Relaxed structures: amorphous Co68Fe16P16

A learned potential made each cell by melting and quenching, and DFT then relaxed it at 0 K.

A cell of the glass, with its volume free (Co68Fe16P16), relaxed in r2SCAN:
100
Lattice="10.3684 0 0 0 10.3684 0 0 0 10.3684" pbc="T T T"
Co 4.659 0.448 0.078
Co 2.94 8.893 0.124
Co 2.45 1.027 0.479
P 0.365 4.701 0.537
Co 5.142 2.994 0.606
Co 8.717 5.757 0.623
Co 8.823 3.201 0.711
Fe 9.126 8.409 0.723
Co 6.683 7.036 0.986
Co 8.309 0.522 1.14
P 0.075 0.66 1.156
Co 0.784 2.725 1.303
Fe 4.377 5.304 1.307
Co 0.518 6.684 1.4
P 6.235 0.24 1.539
Fe 4.912 8.495 1.625
Co 1.039 9.113 1.593
P 7.134 4.557 1.685
Co 2.958 7.14 1.989
Co 6.989 2.351 2.083
Fe 3.231 2.935 2.184
Co 2.003 4.914 2.183
Co 7.405 8.729 2.359
P 3.071 9.549 2.429
Co 4.542 0.954 2.727
Fe 1.603 0.953 2.913
Co 5.346 3.824 2.928
Fe 10.024 4.753 2.862
Co 7.928 6.263 2.887
Co 9.386 2.122 2.952
Co 9.74 7.699 3.067
Co 9.546 9.989 3.094
Co 5.523 6.698 3.193
Co 7.244 0.479 3.58
Co 1.409 3.084 3.782
Co 7.837 3.963 3.909
Co 1.311 6.72 3.901
Fe 5.434 9.159 3.916
Co 3.572 5.338 3.978
Co 1.299 9.119 3.97
Fe 3.406 7.899 4.223
P 6.223 2.445 4.427
Co 3.733 2.697 4.581
Fe 7.734 8.151 4.603
Fe 3.119 0.164 4.712
Co 9.454 5.879 4.905
Co 0.258 1.081 5.024
P 9.843 3.326 4.984
P 7.195 5.919 4.977
Co 5.525 4.518 5.173
Co 1.467 4.905 5.223
P 8.78 10.25 5.162
Co 5.409 0.677 5.354
Co 8.083 1.894 5.451
Co 9.96 8.382 5.496
Co 5.36 6.96 5.682
Co 2.921 6.543 6.076
P 6.201 9.005 6.072
Co 1.645 2.937 6.347
Co 1.726 8.906 6.333
Fe 7.955 4.124 6.385
Co 4.041 9.029 6.476
P 1.762 0.73 6.627
Co 0.717 6.73 6.648
Co 3.777 1.493 6.781
Fe 3.867 3.985 6.794
Co 6.027 2.534 6.882
Co 10.189 4.7 7.018
Fe 8.493 6.671 7.008
Co 8.106 9.203 6.988
Co 9.736 2.42 7.182
Co 10.197 0.1 7.409
Co 6.32 5.298 7.527
P 7.973 1.098 7.62
P 4.359 6.414 7.707
Fe 5.813 0.18 7.882
Co 2.043 5.01 7.997
Co 6.042 7.888 7.955
Co 10.108 8.257 8.13
Co 2.496 7.677 8.292
Co 2.964 10.221 8.392
Co 1.688 1.882 8.664
Co 8.447 4.625 8.8
Fe 4.148 2.211 8.945
P 6.195 3.482 8.868
Co 0.307 3.652 9.052
Co 4.262 4.724 9.145
Co 10.353 6.122 9.093
P 4.632 9.057 9.12
Co 7.905 7.19 9.205
Co 8.575 9.826 9.22
Fe 9.551 1.584 9.456
Co 6.918 1.55 9.639
Co 0.78 10.065 9.609
Co 6.401 5.29 10.045
Co 4.555 7.059 9.951
P 1.019 7.918 10.037
Co 2.368 6.02 10.194
Co 6.633 9.127 10.235
Co 2.599 3.568 10.27

A cell of the glass, with its volume free (Co68Fe16P16), relaxed in r2SCAN:
100
Lattice="10.3483 0 0 0 10.3483 0 0 0 10.3483" pbc="T T T"
Fe 0.47 5.433 0.035
P 5.278 6.751 0.167
Co 8.35 1.101 0.547
Co 2.304 2.018 0.5
Co 1.312 7.982 0.56
Co 2.89 6.23 0.658
P 6.28 3.179 0.803
Co 4.572 4.616 0.824
Co 9.561 9.321 0.858
Co 5.889 1.067 1.18
Co 7.226 5.207 1.245
Co 5.506 8.83 1.218
P 3.731 0.499 1.336
Co 9.427 6.92 1.349
Fe 10.254 2.34 1.539
Co 1.857 4.029 1.527
Co 1.325 0.072 1.712
Co 3.196 8.494 1.937
Co 4.072 2.66 2.046
Co 9.756 4.617 2.032
Co 4.969 6.556 2.344
Co 7.845 2.704 2.359
Co 1.326 6.306 2.389
Co 7.216 7.376 2.447
Co 7.185 10.129 2.724
Co 9.588 0.485 2.776
Co 0.803 8.432 2.874
P 8.921 8.656 2.88
Co 3.325 5.032 2.969
Co 1.598 2.005 3.141
Co 4.657 0.052 3.19
Co 5.732 4.345 3.204
P 8.046 4.8 3.314
Fe 6.003 1.957 3.661
Co 9.431 6.534 3.724
Fe 5.431 8.34 3.785
Co 9.764 2.89 3.896
Co 1.074 4.613 3.895
Co 2.281 9.996 3.859
Co 2.991 7.404 4.058
Co 3.328 3.063 4.249
Fe 8.174 1.107 4.536
P 4.719 6.124 4.614
Fe 6.994 6.156 4.754
Co 7.757 8.507 4.774
Fe 0.355 0.842 4.879
Co 10.078 8.936 4.907
P 4.315 1.182 5.007
Co 7.48 3.506 5.022
Co 0.969 6.57 5.42
Fe 6.242 10.227 5.367
Co 2.967 5.085 5.454
Co 1.301 3.058 5.615
Co 5.155 3.196 5.615
Co 9.501 4.703 5.603
P 1.867 8.692 5.621
Co 3.95 9.406 5.551
P 9.101 6.941 5.859
Co 2.426 1.133 6.055
Co 5.858 7.783 6.128
Co 9.35 2.344 6.225
Co 8.706 10.248 6.512
Co 7.02 1.803 6.686
Co 5.186 5.392 6.697
Co 3.361 7.182 6.828
Co 7.445 5.838 7.055
Fe 0.143 8.381 7.147
Fe 3.3 3.406 7.239
Co 4.626 1.116 7.292
P 1.755 5.264 7.273
Fe 0.458 0.686 7.402
Co 8.021 8.051 7.429
P 4.663 9.052 7.624
P 5.806 3.43 7.661
Co 0.449 3.504 7.696
Co 9.97 5.885 7.665
Co 2.511 9.535 7.653
Co 8.26 3.831 7.768
Fe 6.723 9.976 7.933
Co 5.759 7.215 8.354
Co 2.418 1.607 8.518
Fe 8.783 1.638 8.488
Co 3.956 5.544 8.732
Co 1.783 6.8 8.805
Co 8.9 9.675 8.962
P 0.823 9.198 9.08
Co 6.581 2.036 9.211
Fe 6.294 4.939 9.248
Co 2.284 4.152 9.443
P 8.475 5.567 9.413
Fe 9.726 7.475 9.41
Fe 4.751 0.144 9.501
Co 4.383 2.887 9.483
Co 3.714 8.043 9.496
P 0.437 2.962 9.779
Co 0.313 0.808 9.927
Co 7.428 7.529 10.149
Co 2.534 9.981 10.122
P 6.997 9.846 10.244
Co 8.647 3.518 10.313

A cell of the glass, with its volume free (Co68Fe16P16), relaxed in r2SCAN:
100
Lattice="10.3541 0 0 0 10.3541 0 0 0 10.3541" pbc="T T T"
Co 2.465 2.399 0.088
Co 4.718 1.128 0.461
Co 2.973 4.818 0.558
Co 5.945 6.805 0.617
Co 8.907 0.197 0.687
Co 8.755 6.478 0.784
Co 0.533 5.585 0.872
Co 0.065 8.456 0.904
P 5.214 4.726 0.959
P 5.631 9.033 1.086
Co 3.511 9.224 1.173
Co 2.332 7.094 1.345
Fe 8.903 3.94 1.401
Fe 0.663 0.641 1.507
Co 7.794 8.624 1.467
Co 6.674 0.531 1.815
Co 6.418 3.035 1.798
Co 1.067 3.197 1.756
Co 2.889 1.068 2.239
Fe 3.709 3.39 2.257
Co 7.037 5.51 2.318
Fe 8.769 1.7 2.55
Co 4.335 5.891 2.551
P 5.021 1.601 2.818
Co 0.476 7.134 2.816
Co 1.864 5.148 2.888
Co 1.788 9.152 2.897
P 8.399 7.222 2.984
Co 6.052 7.728 3.035
P 3.643 7.868 3.104
Co 9.685 9.362 3.056
Co 9.434 5.336 3.311
P 7.417 9.64 3.442
Co 4.633 9.867 3.413
Co 10.278 3.304 3.67
Co 7.587 3.65 3.829
Co 0.507 0.906 4.035
P 5.72 5.102 4.029
Fe 2.263 2.787 4.104
P 2.722 0.335 4.31
Co 6.722 1.178 4.294
Co 5.116 3.071 4.473
Co 3.422 4.798 4.606
Co 2.176 7.169 4.682
Co 7.44 6.237 4.838
Co 8.865 2.024 5.001
Co 4.696 6.995 4.98
Fe 9.912 7.398 4.954
Co 0.902 5.257 5.195
Co 6.172 9.025 5.211
Co 8.69 9.834 5.266
Co 1.015 9.3 5.35
Co 9.005 4.419 5.623
Fe 4.794 0.963 5.709
Co 3.466 9.065 5.695
Co 0.465 2.854 5.926
Co 2.408 1.344 6.194
Co 6.852 2.902 6.184
Co 5.435 5.01 6.224
P 8.045 7.9 6.189
P 2.405 3.65 6.384
P 7.747 1.007 6.604
Fe 10.271 0.687 6.693
Co 3.146 5.722 6.774
Co 4.449 3.001 6.976
Co 6.113 7.184 6.973
Fe 1.35 7.358 6.999
Co 9.429 6.268 7.056
P 5.145 9.508 7.226
Co 7.448 5.07 7.36
Co 9.804 8.814 7.411
Co 7.32 9.44 7.499
Co 0.764 4.761 7.599
Fe 9.054 3.007 7.676
Fe 3.769 7.726 7.715
Fe 2.083 9.841 7.655
Co 5.843 1.199 8.065
Co 1.027 2.062 8.281
P 6.438 3.369 8.298
Co 3.41 1.457 8.441
Co 8.734 0.792 8.594
Co 2.924 3.931 8.567
Fe 4.999 5.552 8.62
Co 7.765 6.657 8.974
Co 2.222 6.152 9.11
Co 5.973 8.104 9.123
Co 0.008 7.079 9.179
Co 4.242 9.711 9.239
Co 9.314 4.812 9.277
Fe 0.292 10.129 9.374
Co 8.634 8.676 9.511
Co 1.978 8.472 9.6
Co 4.85 3.177 9.777
P 1.011 3.974 9.754
Fe 6.798 10.22 9.839
Fe 7.122 4.637 10.134
P 3.906 7.374 10.072
P 2.429 0.264 10.222
Co 7.412 2.172 10.164
Co 9.907 2.265 10.268

A cell of the glass, with its volume free (Co68Fe16P16), relaxed in r2SCAN:
100
Lattice="10.357 0 0 0 10.357 0 0 0 10.357" pbc="T T T"
Co 9.764 3.952 0.012
Co 0.689 6.394 0.018
Co 4.475 9.037 0.015
Co 7.367 8.126 0.187
Co 1.304 2.182 0.307
Fe 3.19 6.804 0.378
P 9.546 8.127 0.364
Co 2.679 0.148 0.496
Co 6.651 0.134 0.525
Co 2.11 4.436 0.563
Co 8.899 1.577 0.756
Co 6.251 2.41 0.769
Co 3.887 2.767 0.907
Co 1.461 8.49 1.119
Co 5.494 6.849 1.247
Fe 8.064 5.906 1.299
P 10.35 5.173 1.73
Fe 8.602 9.754 1.736
Fe 4.648 0.595 1.836
Co 8.355 3.558 1.935
Co 6.127 4.451 1.871
P 5.955 8.916 1.909
Co 0.601 0.5 1.971
Co 3.937 5.118 2.059
Co 3.678 8.346 2.248
Co 0.378 3.091 2.257
Co 1.846 6.419 2.347
Co 9.891 7.263 2.313
Co 2.481 2.081 2.596
Fe 6.953 1.217 2.712
P 2.625 10.195 2.781
Co 7.557 7.776 2.863
Co 4.755 2.751 3.05
Co 9.233 1.624 3.498
Co 2.277 4.327 3.471
Fe 5.863 6.237 3.519
Fe 1.428 8.527 3.529
P 9.933 9.736 3.65
Co 8.159 5.594 3.72
Co 6.98 3.375 3.808
Co 10.352 5.125 3.886
Co 3.566 6.723 3.936
Co 5.38 8.603 4.116
Co 7.777 9.759 4.184
Co 3.853 0.67 4.425
Co 1.267 0.803 4.383
P 0.481 2.946 4.492
Co 4.582 4.587 4.508
P 1.34 6.577 4.699
Co 9.647 7.705 4.695
Fe 2.888 2.783 5.065
P 5.866 0.06 5.192
Fe 7.577 1.59 5.267
Fe 3.172 8.767 5.273
Co 5.35 2.432 5.358
Co 8.876 3.657 5.424
Fe 7.253 7.545 5.38
Co 6.768 4.893 5.537
Co 9.661 0.159 5.705
Co 2.89 5.623 5.97
Co 5.131 6.531 6.047
Co 0.635 4.591 6.235
P 2.243 0.376 6.266
Co 8.897 6.098 6.494
Co 0.728 2.029 6.65
P 9.298 8.537 6.71
Co 5.321 8.769 6.679
Co 1.098 7.213 6.788
Co 7.563 9.942 6.849
Co 4.756 4.157 6.984
Co 3.566 1.835 7.148
Co 7.026 3.078 7.125
P 2.543 3.843 7.128
P 8.784 1.628 7.207
P 3.282 7.423 7.239
Fe 5.677 0.986 7.284
Co 0.744 9.827 7.639
Co 6.745 5.423 7.755
Co 9.1 3.925 7.9
Fe 7.291 7.717 7.915
Fe 3.628 9.761 8.05
P 0.319 5.706 8.231
Co 2.572 5.737 8.609
Co 9.998 7.906 8.632
Co 1.048 3.628 8.663
Co 2.008 1.096 8.765
P 5.572 3.05 8.829
Co 4.848 7.233 8.765
Co 6.091 9.576 8.807
Co 7.384 1.539 9.033
Co 9.981 1.746 9.004
Co 3.338 3.218 9.1
Co 2.106 8.289 9.122
Fe 8.53 9.848 9.2
Fe 8.71 6.015 9.275
Co 4.647 1.109 9.546
Co 7.353 4.059 9.829
P 6.53 6.199 9.835
Co 4.718 4.901 10.074
Co 0.36 10.084 10.073
